Relaxed structures: amorphous SiO2/HfO2 with an oxide layer of 75% Nb and 25% Ra

Each slab has the added oxide between SiO2 below and HfO2 above. Learned potentials melted, quenched and relaxed it. DFT then relaxed only its middle, for up to 12 steps.

A slab (Hf24Nb6O113Ra2Si24), relaxed in r2SCAN:
169
Lattice="10.5 0 0 0 10.5 0 0 0 30" pbc="T T F"
O 4.413 2.258 5.326
O 3.94 5.146 5.377
O 2.058 3.404 5.515
O 4.41 7.723 5.631
O 5.436 10.142 5.718
O 2.868 0.084 5.787
O 1.858 6.798 5.786
O 9.622 7.086 5.835
Si 3.628 3.621 5.86
O 0.536 1.276 6.024
O 7.02 7.79 5.992
Si 4.308 0.776 6.075
Si 3.434 6.524 6.112
O 0.703 9.109 6.205
Si 5.616 8.594 6.282
Si 0.883 2.815 6.444
O 10.113 3.799 6.356
O 7.891 5.193 6.465
Si 0.564 7.515 6.463
Si 1.424 10.497 6.524
Si 8.194 6.815 6.586
Si 8.693 3.921 7.129
O 8.135 2.381 7.177
O 3.928 3.719 7.449
O 4.317 1.161 7.667
O 3.536 6.479 7.722
O 5.439 8.671 7.898
O 1.507 2.741 7.961
O 1.609 0.13 8.146
O 0.491 7.145 8.059
O 6.822 0.281 8.195
O 8.406 7.182 8.166
Si 4.563 2.6 8.404
Si 7.302 1.797 8.461
O 6.127 2.892 8.502
O 8.848 4.271 8.69
Si 1.221 1.483 8.948
Si 6.03 9.64 9.049
Si 9.74 7.282 9.105
Si 3.43 6.414 9.314
O 10.249 1.269 9.409
O 9.588 9.06 9.553
O 4.979 6.476 9.774
O 4.72 10.311 9.812
O 8.005 1.281 9.884
O 4.087 2.866 9.918
O 2.585 7.656 9.897
O 2.79 5.079 10.01
Si 9.274 0.141 10.063
O 2.285 1.293 10.186
Si 8.688 4.856 10.177
O 6.889 8.918 10.21
O 7.117 5.104 10.284
O 9.609 6.212 10.273
Si 3.533 0.389 10.764
Si 5.824 5.753 10.93
Si 3.523 3.981 10.969
O 9.133 3.917 11.397
Si 2.312 8.153 11.417
O 2.781 9.685 11.515
O 9.53 0.22 11.678
O 4.852 4.67 11.659
O 0.77 7.989 11.818
Si 6.926 8.418 11.768
O 6.317 6.897 11.949
O 4.368 1.156 11.963
O 2.605 3.457 12.191
O 3.384 7.337 12.38
O 8.382 8.449 12.37
O 5.687 9.126 12.598
O 7.096 0.639 12.773
Si 8.683 0.745 12.989
Si 8.743 3.809 12.977
O 7.168 4.171 13.227
Nb 10.214 8.729 13.328
O 9.019 2.267 13.418
Nb 5.318 0.666 13.517
Nb 4.634 7.789 13.721
O 9.619 4.724 13.914
O 1.315 9.448 13.978
Nb 2.6 2.944 14.098
O 9.236 10.304 14.168
O 3.176 1.201 14.326
O 5.441 6.23 14.334
O 5.78 2.201 14.443
O 9.959 7.378 14.449
Nb 5.869 4.291 14.633
O 4.777 9.738 14.671
O 1.063 2.934 14.947
O 4 3.952 14.899
O 3.333 7.873 15.011
O 1.956 5.575 15.216
Hf 0.056 5.605 15.422
Hf 2.555 9.855 15.555
O 6.751 4.522 16.17
O 0.798 10.341 16.446
Ra 9.5 1.844 16.519
Hf 2.827 6.556 16.722
O 0.24 7.04 16.94
O 3.477 0.535 17.022
O 10.23 4.499 17.043
O 2.464 8.491 17.199
O 4.655 6.132 17.397
Hf 0.362 8.912 17.785
Hf 6.682 5.513 18.133
O 8.303 6.663 18.206
O 2.245 5.487 18.352
O 9.181 9.873 18.403
O 8.193 4.193 18.649
Hf 9.999 5.753 18.611
Nb 3.65 10.464 18.745
O 5.069 9.289 18.77
O 5.362 4.056 18.934
O 1.755 9.961 19.123
Hf 3.926 5.582 19.432
O 0.483 7.509 19.448
O 4.106 1.554 19.604
O 9.626 1.798 19.702
O 5.805 6.649 19.657
Hf 8.684 0.073 20.178
Ra 1.592 2.505 20.207
O 7.103 1.787 20.274
Hf 8.542 3.382 20.374
O 3.341 7.287 20.359
O 10.211 4.599 20.48
Hf 5.28 8.37 20.539
Hf 5.428 2.887 20.566
Hf 1.699 8.535 20.619
O 3.624 4.222 20.893
O 6.955 9.526 20.878
O 3.533 9.685 20.92
O 6.862 4.311 21.022
O 10.417 9.785 20.974
O 1.696 0.893 22.543
O 5.198 0.891 22.54
O 8.698 0.891 22.541
O 5.196 6.142 22.545
O 8.701 6.141 22.548
O 1.696 6.144 22.55
O 1.699 3.618 22.743
O 5.198 3.617 22.741
O 8.7 3.616 22.74
O 1.699 8.866 22.74
O 5.199 8.865 22.737
O 8.703 8.864 22.74
Hf 3.448 4.732 23.033
Hf 6.95 4.729 23.031
Hf 10.449 4.732 23.034
Hf 3.449 9.98 23.025
Hf 6.952 9.979 23.025
Hf 10.45 9.98 23.027
Hf 1.698 2.144 24.129
Hf 5.198 2.142 24.126
Hf 8.699 2.142 24.127
Hf 1.699 7.396 24.133
Hf 5.2 7.395 24.129
Hf 8.701 7.394 24.131
O 3.451 0.849 24.496
O 6.949 0.85 24.494
O 10.446 0.848 24.499
O 3.454 6.101 24.505
O 6.947 6.101 24.5
O 10.447 6.099 24.509
O 3.448 3.29 24.556
O 6.949 3.29 24.554
O 10.449 3.289 24.556
O 3.448 8.543 24.553
O 6.951 8.542 24.552
O 10.451 8.541 24.556

A slab (Hf24Nb6O113Ra2Si24), relaxed in r2SCAN:
169
Lattice="10.5 0 0 0 10.5 0 0 0 30" pbc="T T F"
O 0.461 9.756 5.267
O 0.655 1.933 5.373
O 9.621 7.134 5.463
O 3.019 0.403 5.7
O 9.746 4.379 5.766
Si 1.363 0.512 5.877
Si 9.87 8.713 5.961
O 8.379 9.39 5.951
Si 10.28 2.947 6.357
Si 9.252 5.818 6.41
O 5.738 10.232 6.38
O 7.651 5.815 6.816
O 3.642 8.702 6.818
Si 4.124 10.233 6.758
O 8.962 2.128 6.896
O 4.944 6.432 6.894
Si 7.14 9.61 7.008
O 2.16 6.698 7.357
O 0.056 8.493 7.414
O 1.25 0.537 7.493
Si 3.674 7.267 7.529
Si 6.43 6.566 7.608
O 0.745 3.134 7.673
O 6.796 8.162 7.671
O 10.139 5.967 7.767
Si 0.728 7.141 8.009
O 7.773 0.113 8.121
O 4.055 0.388 8.251
Si 8.644 1.46 8.347
Si 0.999 1.764 8.53
O 6.143 5.999 9.13
O 3.961 7.389 9.124
O 10.055 1.356 9.185
O 7.712 2.415 9.292
O 2.332 1.866 9.47
Si 3.803 1.115 9.631
O 0.918 7.402 9.606
O 5.201 1.901 9.776
Si 4.941 6.584 10.109
Si 6.574 2.396 10.441
O 3.728 0.014 10.806
O 4.17 5.36 10.827
Si 0.58 8.237 10.922
O 1.319 9.645 11.042
O 6.243 3.857 11.063
O 9.525 8.597 11.106
O 9.861 4.983 11.215
O 5.263 7.639 11.268
O 3.836 2.902 11.704
O 1.248 3.118 11.669
O 7.069 1.555 11.766
Si 4.815 4.207 11.761
Si 2.643 10.078 11.913
O 7.218 8.984 11.997
Si 10.362 3.716 12.161
O 0.752 7.128 12.263
O 9.389 2.49 12.405
Si 8.635 8.474 12.45
Si 10 6.012 12.487
Si 5.789 8.456 12.54
Si 2.506 2.579 12.552
O 2.879 8.706 12.725
O 2.372 0.956 12.796
O 8.704 6.873 12.855
Si 7.93 2.142 13.015
O 5.112 9.82 13.089
O 4.982 4.621 13.304
O 10.423 4.78 13.498
O 7.376 3.467 13.734
O 5.99 7.465 13.805
O 9.115 9.253 13.78
O 2.493 3.446 13.883
O 8.132 1.097 14.231
Nb 1.729 7.926 14.186
O 5.03 1.872 14.389
O 1.068 9.633 14.383
Nb 5.132 0.13 14.851
Nb 5.855 3.904 14.914
Si 8.394 10.164 14.924
O 6.892 9.55 15.125
O 0.335 7.277 15.267
O 3.024 7.361 15.316
O 3.497 9.992 15.408
O 0.668 2.219 15.609
O 6.647 5.496 15.591
Nb 6.681 7.423 15.615
Hf 1.626 0.467 15.73
Hf 2.265 3.468 15.835
O 6.636 2.826 16.232
O 4.317 3.835 16.2
O 8.362 7.62 16.306
O 9.181 10.284 16.349
Ra 9.174 4.089 16.357
O 2.987 1.756 16.608
O 5.527 0.531 16.774
O 5.465 7.938 16.835
O 1.472 4.741 17.035
Hf 10.241 8.028 17.169
Nb 4.936 2.179 17.317
Hf 3.413 8.021 17.304
O 1.297 9.838 17.267
O 1.544 7.436 17.961
O 9.822 6.303 18.174
O 3.873 6.391 18.326
Hf 8.989 0.535 18.403
O 8.745 2.569 18.637
O 3.628 9.412 18.614
O 5.817 3.043 18.695
O 0.391 1.258 18.853
O 3.775 1.539 18.888
O 7.255 5.453 18.861
Hf 1.889 5.574 18.859
O 9.699 9.055 18.923
Hf 2.168 0.26 19.109
O 7.232 0.536 19.152
Hf 5.288 5.325 19.539
O 3.32 4.336 19.603
O 0.317 4.379 19.569
Nb 8.933 5.394 19.674
Hf 7.179 2.393 20.302
Hf 10.475 2.572 20.399
Ra 5.754 9.158 20.353
Hf 0.329 8.145 20.536
O 1.601 9.577 20.541
Hf 3.962 2.688 20.562
O 1.561 6.638 20.629
O 1.972 1.787 20.81
O 8.681 3.898 20.796
O 8.967 1.292 20.926
O 5.608 3.891 20.901
O 5.407 6.61 20.891
O 9.083 6.81 20.858
O 5.471 1.33 20.987
O 0.179 2.646 22.589
O 3.676 2.647 22.586
O 7.177 2.648 22.587
O 0.181 7.899 22.582
O 3.679 7.898 22.584
O 7.181 7.899 22.583
O 0.178 0.119 22.783
O 3.678 0.12 22.779
O 7.18 0.123 22.781
O 0.175 5.371 22.783
O 3.679 5.371 22.782
O 7.176 5.371 22.781
Hf 1.928 1.235 23.07
Hf 5.429 1.235 23.068
Hf 8.93 1.236 23.072
Hf 1.927 6.484 23.067
Hf 5.428 6.486 23.068
Hf 8.926 6.485 23.069
Hf 0.177 3.898 24.173
Hf 3.677 3.898 24.171
Hf 7.175 3.898 24.171
Hf 0.178 9.146 24.17
Hf 3.678 9.149 24.169
Hf 7.179 9.149 24.169
O 1.928 2.603 24.543
O 5.427 2.602 24.541
O 8.929 2.604 24.544
O 1.927 7.853 24.538
O 5.43 7.854 24.539
O 8.928 7.853 24.54
O 1.927 5.044 24.594
O 5.427 5.045 24.596
O 8.924 5.044 24.597
O 1.929 10.294 24.596
O 5.427 10.295 24.593
O 8.927 10.295 24.598

A slab (Hf24Nb6O113Ra2Si24), relaxed in r2SCAN:
169
Lattice="10.5 0 0 0 10.5 0 0 0 30" pbc="T T F"
O 3.448 8.718 5.216
O 6.03 9.548 5.346
O 0.634 7.739 5.371
O 8.596 8.468 5.705
O 4.009 0.845 5.812
Si 2.166 7.961 5.942
Si 4.506 9.771 5.927
O 7.993 0.663 5.978
O 9.42 3.087 6.096
Si 7.485 9.611 6.119
O 9.349 5.873 6.188
O 2.666 6.396 6.168
O 3.148 3.468 6.28
Si 9.773 7.464 6.26
O 10.472 0.589 6.362
Si 9.185 1.55 6.656
Si 3.411 1.947 6.875
Si 9.834 4.478 6.901
Si 2.521 4.906 6.876
O 0.948 4.583 7.05
O 1.863 9.152 7.056
Si 1.078 0.036 7.418
O 2.069 1.305 7.533
O 4.611 9.432 7.525
O 7.209 9.273 7.682
O 10.144 7.732 7.837
O 4.399 2.02 8.173
O 3.348 5.159 8.234
O 8.902 1.745 8.256
O 9.188 4.302 8.39
Si 5.838 8.989 8.48
O 0.243 10.16 8.758
O 5.655 7.423 8.868
O 1.84 7.456 9.104
Si 0.38 8.439 9.1
Si 9.028 2.987 9.263
Si 2.521 6.012 9.431
Si 3.896 1.974 9.72
O 2.564 2.854 9.941
O 6.181 9.74 9.911
O 7.644 3.287 10.005
O 1.344 5.106 10.131
O 3.464 0.481 10.188
O 10.35 2.857 10.196
O 3.784 6.067 10.447
Si 4.927 7.199 10.377
O 10.228 8.239 10.502
O 5.118 2.551 10.614
Si 1.266 3.544 10.57
O 4.023 8.491 10.793
Si 6.665 2.613 11.066
O 7.287 1.154 11.325
Si 3.753 9.953 11.401
Si 6.542 10.238 11.426
O 5.99 6.812 11.54
O 1.329 3.452 12.193
O 5.095 10.441 12.153
O 6.838 3.512 12.384
O 7.434 9.337 12.431
O 2.528 9.897 12.469
Ra 10.22 7.417 12.751
Si 6.173 6.677 13.152
O 7.699 6.958 13.622
Si 6.237 3.82 13.827
O 5.576 5.294 13.751
Nb 1.073 3.362 14.045
O 5.492 7.934 13.958
Si 2.264 10.433 13.99
O 2.317 1.547 14.091
O 5.204 2.726 14.335
O 0.371 4.984 14.33
Nb 7.141 8.899 14.331
O 6.596 0.319 14.508
O 0.885 9.749 14.509
O 10.097 2.32 14.866
O 7.508 3.809 14.876
O 9.004 8.908 14.892
O 3.494 9.916 14.963
O 2.576 3.838 15.086
Hf 3.844 2.409 15.689
Nb 8.614 2.758 15.925
Si 6.438 0.284 16.133
Nb 10.347 9.278 16.218
O 6.736 9.199 16.289
Ra 2.048 5.91 16.619
O 2.399 1.252 16.737
O 7.497 1.414 16.672
O 1.782 8.79 16.675
Nb 3.472 9.447 16.828
O 4.983 0.614 16.867
O 4.35 3.628 17.153
O 9.158 3.872 17.205
O 4.274 7.827 17.219
O 10.027 7.76 17.231
O 9.946 0.21 17.29
O 1.234 3.558 17.904
Si 1.954 2.134 17.978
O 3.244 9.793 18.767
O 3.323 2.203 18.985
O 3.438 5.721 18.981
O 5.947 5.716 19.048
O 8.716 5.793 19.049
O 1.063 1.383 19.096
O 0.718 5.858 19.092
O 8.632 9.291 19.108
O 9.059 2.114 19.224
O 5.96 2.231 19.187
Hf 4.671 4.007 19.17
Hf 9.899 4.146 19.151
Hf 4.745 7.373 19.23
O 5.766 9.266 19.213
O 0.609 9.24 19.265
Hf 9.871 7.501 19.364
Nb 9.804 0.33 19.468
Hf 4.743 0.568 19.475
O 3.194 7.63 20.544
Hf 7.388 2.277 20.641
Hf 7.312 5.712 20.593
Hf 2.081 5.759 20.567
Hf 7.239 9.188 20.642
Hf 2.053 9.332 20.616
Hf 2.077 2.253 20.749
O 3.24 3.959 20.749
O 8.483 3.999 20.729
O 8.436 0.433 20.906
O 0.684 3.887 20.915
O 8.42 7.496 20.854
O 3.257 0.529 20.955
O 5.958 3.994 21.037
O 5.899 7.43 21.032
O 5.949 0.49 21.112
O 0.697 7.45 21.083
O 0.566 0.453 21.151
O 1.811 2.228 22.745
O 7.06 2.217 22.746
O 1.813 5.716 22.74
O 7.062 5.72 22.743
O 1.813 9.219 22.744
O 7.063 9.214 22.745
O 4.535 2.217 22.939
O 9.783 2.222 22.936
O 4.537 5.717 22.936
O 9.786 5.72 22.933
O 4.537 9.216 22.936
O 9.788 9.222 22.939
Hf 0.401 0.473 23.229
Hf 5.652 0.467 23.23
Hf 0.404 3.971 23.226
Hf 5.652 3.968 23.229
Hf 0.404 7.468 23.224
Hf 5.655 7.466 23.229
Hf 3.067 2.219 24.327
Hf 8.317 2.219 24.329
Hf 3.068 5.716 24.325
Hf 8.32 5.717 24.326
Hf 3.068 9.216 24.326
Hf 8.318 9.217 24.328
O 1.774 0.474 24.698
O 7.024 0.468 24.699
O 1.776 3.974 24.702
O 7.027 3.971 24.699
O 1.776 7.468 24.696
O 7.027 7.469 24.703
O 9.468 7.467 24.749
O 4.214 0.465 24.752
O 9.465 0.47 24.754
O 4.217 3.967 24.753
O 9.468 3.969 24.752
O 4.217 7.466 24.753

A slab (Hf24Nb6O113Ra2Si24), relaxed in r2SCAN:
169
Lattice="10.5 0 0 0 10.5 0 0 0 30" pbc="T T F"
O 0.962 0.732 5.333
O 6.463 9.793 5.279
O 8.982 10.395 5.34
O 8.366 7.775 5.517
O 3.79 0.089 5.561
O 9.45 2.54 5.581
O 7.145 3.904 5.66
Si 9.97 1.032 5.941
O 9.337 5.275 5.89
Si 7.912 9.303 5.858
O 4.889 5.607 5.963
O 4.597 8.189 6.008
Si 5.062 9.721 6.117
Si 2.286 0.317 6.197
O 4.737 3.018 6.203
Si 8.681 3.822 6.228
Si 5.747 4.28 6.395
Si 9.066 6.73 6.572
Si 4.341 6.861 6.868
O 0.046 7.358 6.902
O 1.889 9.407 6.909
O 2.49 1.681 7.071
O 2.732 6.909 7.214
Si 3.699 2.698 7.393
Si 1.471 7.931 7.466
O 7.829 9.237 7.492
O 9.979 0.842 7.556
O 5.452 10.163 7.656
O 8.748 3.639 7.848
O 8.011 6.479 7.832
O 3.157 4.156 7.933
O 6.177 4.528 7.946
O 5.326 6.929 8.178
Si 6.807 9.943 8.547
O 4.516 2.015 8.612
O 0.675 4.201 8.572
Si 6.609 5.971 8.553
O 7.615 0.872 8.787
Si 9.226 0.871 8.97
Si 9.73 3.678 9.113
O 1.16 8.214 9.061
Si 2.178 4.065 9.224
O 9.677 10 9.646
O 9.734 2.193 9.762
O 9.309 7.403 9.821
Si 3.752 1.579 9.999
O 2.516 2.662 10.027
Si 10.374 8.6 9.986
O 7.031 6.063 10.133
O 6.401 9.611 10.087
O 9.243 4.72 10.216
O 2.579 5.189 10.288
O 2.986 0.196 10.518
Si 8.626 6.159 10.584
O 5.097 1.473 10.926
Si 5.923 0.091 11.342
O 0.131 8.798 11.552
Si 2.623 5.313 11.907
O 8.988 6.353 12.137
O 4.82 9.678 12.131
Si 3.281 10.179 12.071
O 1.159 5.906 12.211
O 7.015 0.696 12.346
O 3.942 6.173 12.269
O 2.337 9.025 12.671
O 2.796 3.929 12.768
O 6.395 4.004 12.79
Si 0.752 8.903 13.011
O 3.109 0.975 13.051
Si 10.307 6.14 13.057
Nb 5.578 5.658 13.198
O 6.659 7.029 13.404
Hf 6.878 2.177 13.671
O 0.168 7.559 13.802
O 8.745 2.496 14.009
Nb 3.158 2.561 14.06
O 9.987 4.971 14.068
O 0.238 9.948 14.131
O 4.936 2.75 14.716
O 5.057 5.543 14.983
O 6.83 0.921 15.341
O 1.954 2.462 15.312
Nb 9.153 3.829 15.372
O 7.402 4.386 15.499
O 1.959 8.368 15.675
Nb 0.147 8.867 15.813
Ra 6.838 7.684 16.111
O 8.776 9.787 16.344
Nb 5.534 4.211 16.445
O 9.8 7.312 16.462
O 8.98 2.228 16.684
O 10.236 4.519 16.688
Nb 7.822 0.796 16.885
O 3.652 4.189 16.881
O 1.772 6.124 16.976
O 6.191 2.707 17.356
O 0.811 9.639 17.427
O 6.145 5.491 17.587
Hf 2.577 8.116 17.577
Si 2.847 5.255 17.812
O 4.314 8.974 17.859
Hf 10.432 6.1 18.108
Ra 0.777 2.246 18.21
O 3.803 6.487 18.302
O 6.651 0.396 18.392
O 9.338 0.391 18.991
O 1.204 7.553 18.984
O 2.051 4.627 19.074
O 9.62 4.564 19.106
O 9.139 7.579 19.084
O 4.224 0.844 19.217
Hf 5.599 2.264 19.28
O 4.656 4.017 19.305
O 6.308 7.713 19.418
Hf 0.026 9.227 19.397
Hf 5.427 9.544 19.499
Hf 5.404 5.943 19.61
O 1.625 10.193 19.959
O 7.278 2.435 20.286
O 7.128 5.584 20.557
O 1.963 2.428 20.652
O 7.125 9.642 20.748
Hf 8.415 0.728 20.759
Hf 3.168 3.982 20.813
Hf 8.67 4.211 20.775
Hf 8.063 7.564 20.772
Hf 3.008 0.706 20.863
O 4.251 5.778 21.199
O 9.611 9.35 21.204
O 4.348 9.594 21.165
O 4.48 2.422 21.253
O 9.6 2.403 21.267
O 9.496 6.014 21.328
O 3.151 0.672 22.913
O 8.404 0.678 22.898
O 3.151 4.162 22.919
O 8.404 4.174 22.899
O 3.154 7.66 22.912
O 8.406 7.672 22.896
O 0.428 0.674 23.108
O 5.674 0.674 23.096
O 0.429 4.172 23.111
O 5.676 4.172 23.102
O 0.432 7.674 23.103
O 5.678 7.67 23.092
Hf 4.556 2.422 23.398
Hf 9.813 2.424 23.39
Hf 4.559 5.92 23.397
Hf 9.815 5.924 23.387
Hf 4.561 9.42 23.39
Hf 9.816 9.424 23.387
Hf 1.896 0.67 24.499
Hf 7.145 0.674 24.481
Hf 1.894 4.169 24.503
Hf 7.148 4.174 24.484
Hf 1.896 7.669 24.497
Hf 7.147 7.673 24.478
O 8.435 9.424 24.848
O 0.744 2.421 24.927
O 3.187 2.414 24.877
O 5.996 2.424 24.918
O 8.435 2.428 24.856
O 0.744 5.924 24.924
O 3.186 5.918 24.872
O 5.996 5.927 24.918
O 8.436 5.928 24.851
O 0.745 9.421 24.925
O 3.188 9.415 24.86
O 5.996 9.424 24.911

A slab (Hf24Nb6O113Ra2Si24), relaxed in r2SCAN:
169
Lattice="10.5 0 0 0 10.5 0 0 0 30" pbc="T T F"
O 3.967 4.629 5.212
O 3.258 1.998 5.447
O 1.226 3.705 5.503
O 4.621 7.228 5.545
Si 2.859 3.557 5.807
O 6.643 5.344 5.875
Si 5.016 5.669 5.959
O 6.356 9.007 6.209
O 9.648 1.973 6.276
O 9.304 4.615 6.255
O 8.404 7.239 6.313
O 3.869 9.921 6.264
O 8.76 9.915 6.436
Si 10.417 3.417 6.486
Si 4.815 8.59 6.479
Si 8.084 5.656 6.64
Si 3.644 0.997 6.694
Si 7.81 8.662 6.841
Si 8.967 0.831 7.224
O 5.014 1.647 7.283
O 2.965 3.715 7.418
O 4.716 5.544 7.537
O 2.458 1.23 7.836
O 7.546 1.38 7.782
O 0.539 3.223 8.005
O 4.599 8.04 8.008
O 2.336 6.853 8.192
O 8.011 5.58 8.268
Si 6.07 1.26 8.43
Si 2.073 2.758 8.371
Si 3.93 6.607 8.434
O 9.85 0.458 8.519
O 7.625 8.585 8.475
O 5.637 10.237 8.798
O 10.43 6.488 8.992
O 0.984 8.976 9.084
Si 1.238 7.393 9.258
Si 9.018 5.869 9.517
Si 6.576 9.165 9.574
O 5.982 2.256 9.687
Si 0.167 10.208 9.694
O 2.416 3.139 9.879
O 4.051 6.041 9.941
O 9.242 4.473 10.329
O 1.273 0.658 10.441
O 5.745 8.071 10.421
O 8.38 6.91 10.596
O 7.278 10.095 10.708
O 1.845 7.195 10.766
O 9.781 9.588 10.9
Si 5.919 2.7 11.235
Si 3.142 6.351 11.251
Si 2.86 3.426 11.396
O 4.432 3.193 11.572
O 6.994 3.858 11.559
Si 8.586 4.134 11.79
O 2.593 4.951 11.873
Si 1.536 0.816 12.032
Si 5.52 7.932 12.036
O 6.207 1.463 12.226
Si 8.319 6.923 12.228
Si 6.795 10.482 12.217
O 1.982 2.379 12.304
O 4.113 7.155 12.275
O 9.291 2.904 12.525
Si 9.542 9.679 12.512
O 0.02 0.577 12.716
O 8.793 5.462 12.714
O 6.762 7.104 12.671
O 5.64 9.431 12.66
O 9.257 8.093 12.838
O 2.526 10.373 12.819
O 8.169 10.38 13.082
Nb 10.177 2.259 14.143
O 0.467 9.186 14.394
O 0.821 3.631 14.572
O 3.428 8.528 14.627
O 4.158 3.362 14.704
Nb 2.285 9.833 14.781
O 1.083 1.211 14.887
O 7.068 4.774 15.017
O 6.542 1.649 15.107
Nb 2.529 2.567 15.356
O 9.031 2.103 15.531
Nb 5.936 3.398 15.559
O 3.287 0.88 15.699
O 0.465 6.556 15.725
Ra 3.003 6.37 16.116
O 8.377 7.201 16.066
Hf 10.255 8.238 16.058
Nb 6.779 6.365 16.403
O 5.603 7.671 16.648
O 1.684 9.136 16.633
Nb 7.553 0.864 16.659
O 5.217 4.844 16.705
O 8.819 9.907 16.707
O 2.284 3.504 16.853
Ra 9.676 4.571 16.944
O 6.098 10.433 17.195
O 6.609 2.86 17.352
O 7.143 5.714 18.169
O 10.498 8.13 18.34
O 8.337 1.187 18.397
O 1.033 5.676 18.396
O 3.704 7.988 18.496
Hf 1.964 9.195 18.63
O 3.946 2.875 18.714
O 0.43 3 18.691
Hf 5.479 4.301 18.719
O 3.759 5.35 18.66
Hf 5.366 9.227 18.721
O 7.324 8.486 18.825
Hf 2.125 4.059 19.026
Hf 9.115 9.557 18.993
O 0.554 0.064 19.106
O 3.46 10.479 19.061
O 5.82 0.378 19.912
O 9.082 5.695 19.967
Hf 0.331 6.631 20.04
Hf 4.083 1.547 20.126
Hf 0.122 1.741 20.139
Hf 7.453 6.808 20.077
Hf 7.456 1.621 20.203
O 5.678 5.654 20.247
Hf 3.781 6.713 20.161
O 1.984 8.112 20.444
O 5.764 2.908 20.487
O 5.397 8.174 20.536
O 8.955 0.297 20.588
O 2.121 2.517 20.575
O 8.989 2.903 20.623
O 2.084 5.439 20.62
O 9.16 8.155 20.586
O 0.333 1.71 22.242
O 3.838 1.71 22.247
O 7.335 1.712 22.245
O 0.336 6.96 22.243
O 3.837 6.961 22.245
O 7.331 6.961 22.247
O 0.337 4.235 22.438
O 3.839 4.237 22.438
O 7.332 4.238 22.44
O 0.336 9.487 22.438
O 3.838 9.487 22.439
O 7.334 9.489 22.437
Hf 2.088 3.122 22.726
Hf 5.585 3.12 22.73
Hf 9.085 3.122 22.727
Hf 2.086 8.373 22.724
Hf 5.586 8.37 22.728
Hf 9.085 8.373 22.727
Hf 0.337 0.46 23.827
Hf 3.838 0.456 23.83
Hf 7.336 0.458 23.829
Hf 0.337 5.707 23.826
Hf 3.838 5.707 23.829
Hf 7.335 5.706 23.831
O 2.082 1.753 24.2
O 5.59 1.751 24.205
O 9.088 1.752 24.202
O 2.083 7.001 24.196
O 5.586 7 24.203
O 9.088 6.998 24.197
O 2.089 4.559 24.253
O 5.584 4.557 24.261
O 9.085 4.557 24.253
O 2.088 9.811 24.251
O 5.587 9.808 24.256
O 9.085 9.809 24.253
